Relaxed structures: Pnma IrSi(011) on I41/a BaMoO4(101)

2 cells of IrSi(011) on 2 of BaMoO4(101), with [100] along [010]; the film is strained by +1.1% and −1.9% in the plane and +0.7% along its normal. The learned potential PET-MAD placed the film on the substrate, for up to three pairs of terminations. DFT then relaxed up to 6 Å on each side of the interface, with the rest of the substrate held and the rest of the film rigid, and the same atoms of each slab alone.

The interface (16 Ba, 32 Ir, 16 Mo, 64 O and 32 Si atoms), relaxed in r2SCAN+rVV10:
160
Lattice="5.5882 0 0 0 13.807 0 0 0 44.8" pbc="T T F"
O 1.74 6.778 6.702
O 4.534 13.681 6.702
Ba 2.875 1.938 6.826
Ba 0.081 8.841 6.826
O 3.39 4.451 7.001
O 0.596 11.354 7.001
O 0.619 3.23 7.572
O 3.413 10.133 7.572
Mo 2.848 5.932 7.775
Mo 0.053 12.836 7.775
O 1.462 0.104 8.036
O 4.256 7.007 8.036
O 4.243 1.824 9.024
O 1.449 8.728 9.024
Mo 0 2.98 9.192
Mo 2.795 9.883 9.192
O 2.1 5.572 9.353
O 4.894 12.476 9.353
O 4.93 4.432 9.968
O 2.136 11.335 9.968
O 1.326 2.365 10.2
O 4.12 9.268 10.2
Ba 2.799 0.085 10.465
Ba 0.005 6.988 10.465
Ba 2.794 4.136 11.737
Ba 0 11.039 11.737
O 4.29 1.877 11.98
O 1.496 8.78 11.98
O 3.486 6.719 12.229
O 0.692 13.623 12.229
O 0.692 5.648 12.703
O 3.486 12.552 12.703
Mo 0 1.249 13.015
Mo 2.794 8.153 13.015
O 1.299 2.437 13.246
O 4.093 9.34 13.246
O 4.29 4.079 14.061
O 1.496 10.982 14.061
Mo 0 5.266 14.293
Mo 2.794 12.17 14.293
O 4.896 0.867 14.604
O 2.102 7.771 14.604
O 4.896 6.7 15.078
O 2.102 13.603 15.078
O 1.299 4.639 15.327
O 4.093 11.542 15.327
Ba 2.794 2.38 15.57
Ba 0 9.284 15.57
Ba 2.794 6.397 16.848
Ba 0 13.301 16.848
O 4.29 4.138 17.09
O 1.496 11.042 17.09
O 0.692 2.078 17.339
O 3.486 8.981 17.339
O 3.486 1.007 17.813
O 0.692 7.91 17.813
Mo 0 3.511 18.125
Mo 2.794 10.414 18.125
O 1.299 4.699 18.356
O 4.093 11.602 18.356
O 4.29 6.34 19.171
O 1.496 13.244 19.171
Mo 2.794 0.625 19.402
Mo 0 7.528 19.402
O 4.896 3.129 19.714
O 2.102 10.032 19.714
O 2.102 2.058 20.188
O 4.896 8.961 20.188
O 1.299 6.901 20.437
O 4.093 13.804 20.437
Ba 2.794 4.642 20.68
Ba 0 11.545 20.68
Ba 2.817 8.688 21.923
Ba 5.537 1.805 22.057
O 0.638 4.371 22.232
O 4.201 6.414 22.29
O 1.294 13.281 22.293
O 3.457 11.287 22.376
Mo 0.051 5.784 23.131
Mo 2.715 12.684 23.198
O 3.965 0.12 23.34
O 0.944 10.025 23.298
O 3.227 3.459 23.376
O 1.335 6.993 23.381
O 4.241 8.639 24.224
O 1.2 1.856 24.553
O 5.167 5.295 24.728
Mo 0.094 9.506 24.754
O 2.233 12.347 24.84
Mo 2.597 2.877 24.919
Ba 3.077 6.707 25.49
O 3.804 1.903 25.646
O 5.131 10.906 25.576
Ba 5.299 13.51 25.664
O 0.976 8.434 26.023
O 2.197 4.285 26.122
Si 1.914 4.635 27.825
Si 1.079 8.256 27.788
Si 1.943 11.643 28.043
Si 1.187 1.367 28.146
Ir 2.914 6.758 28.601
Ir 0.108 3.336 28.749
Ir 0.089 10.214 28.694
Ir 2.977 13.657 28.66
Ir 0.213 6.225 28.818
Ir 2.828 9.652 28.914
Ir 0.224 13.134 28.95
Ir 2.87 2.768 29.088
Si 3.961 4.829 29.471
Si 4.657 8.2 29.472
Si 3.983 11.669 29.55
Si 4.671 1.317 29.578
Si 1.864 6.159 30.631
Si 1.125 9.59 30.672
Si 1.919 13.057 30.706
Si 1.126 2.699 30.754
Ir 2.946 1.244 31.537
Ir 0.083 4.719 31.489
Ir 2.918 8.136 31.476
Ir 0.101 11.599 31.494
Ir 0.126 7.629 31.642
Ir 0.147 0.728 31.721
Ir 2.882 4.197 31.669
Ir 2.892 11.074 31.678
Si 4.671 2.744 32.49
Si 3.932 6.19 32.47
Si 4.683 9.615 32.474
Si 3.946 13.068 32.494
Si 1.914 0.614 33.518
Si 1.109 4.067 33.516
Si 1.914 7.517 33.518
Si 1.109 10.97 33.516
Ir 2.895 2.603 34.365
Ir 0.125 6.056 34.365
Ir 2.895 9.507 34.365
Ir 0.125 12.959 34.365
Ir 0.117 2.108 34.543
Ir 2.905 5.558 34.542
Ir 0.117 9.011 34.543
Ir 2.905 12.461 34.542
Si 3.939 0.641 35.347
Si 4.671 4.093 35.345
Si 3.939 7.545 35.347
Si 4.671 10.997 35.345
Si 1.854 2.044 36.487
Si 1.172 5.499 36.487
Si 1.854 8.948 36.487
Si 1.172 12.402 36.487
Ir 0.036 0.611 37.135
Ir 2.987 4.064 37.139
Ir 0.036 7.515 37.135
Ir 2.987 10.967 37.139
Ir 2.898 0.043 37.366
Ir 0.129 3.498 37.361
Ir 2.898 6.946 37.366
Ir 0.129 10.401 37.361
Si 3.888 2.063 38.014
Si 4.728 5.514 38.017
Si 3.888 8.967 38.014
Si 4.728 12.418 38.017

The strained slab of Pnma IrSi(011) alone (32 Ir and 32 Si atoms), relaxed in r2SCAN+rVV10:
64
Lattice="5.5882 0 0 0 13.807 0 0 0 23.04" pbc="T T F"
Si 1.116 1.326 6.517
Si 1.915 4.777 6.517
Si 1.116 8.229 6.517
Si 1.915 11.681 6.517
Ir 0.087 3.329 7.144
Ir 2.944 6.781 7.143
Ir 0.087 10.233 7.144
Ir 2.944 13.685 7.143
Ir 2.828 2.795 7.432
Ir 0.202 6.247 7.431
Ir 2.828 9.699 7.432
Ir 0.202 13.151 7.431
Si 4.64 1.355 8.031
Si 3.978 4.807 8.03
Si 4.64 8.259 8.031
Si 3.978 11.711 8.03
Si 1.121 2.769 9.181
Si 1.91 6.222 9.18
Si 1.121 9.673 9.181
Si 1.91 13.125 9.18
Ir 2.933 1.317 10.001
Ir 0.098 4.769 9.999
Ir 2.933 8.221 10.001
Ir 0.098 11.673 9.999
Ir 0.14 0.798 10.176
Ir 2.891 4.249 10.174
Ir 0.14 7.702 10.176
Ir 2.891 11.153 10.174
Si 4.682 2.798 10.984
Si 3.937 6.249 10.983
Si 4.682 9.701 10.984
Si 3.937 13.153 10.983
Si 1.919 0.706 12.025
Si 1.113 4.159 12.023
Si 1.919 7.61 12.025
Si 1.113 11.063 12.023
Ir 2.899 2.696 12.871
Ir 0.129 6.148 12.872
Ir 2.899 9.6 12.871
Ir 0.129 13.052 12.872
Ir 0.121 2.2 13.049
Ir 2.91 5.65 13.049
Ir 0.121 9.104 13.049
Ir 2.91 12.554 13.049
Si 3.943 0.734 13.853
Si 4.675 4.186 13.852
Si 3.943 7.637 13.853
Si 4.675 11.089 13.852
Si 1.859 2.137 14.994
Si 1.177 5.591 14.993
Si 1.859 9.04 14.994
Si 1.177 12.495 14.993
Ir 0.04 0.704 15.642
Ir 2.992 4.156 15.646
Ir 0.04 7.607 15.642
Ir 2.992 11.06 15.646
Ir 2.902 0.135 15.873
Ir 0.133 3.59 15.867
Ir 2.902 7.039 15.873
Ir 0.133 10.494 15.867
Si 3.892 2.156 16.521
Si 4.732 5.607 16.523
Si 3.892 9.059 16.521
Si 4.732 12.51 16.523
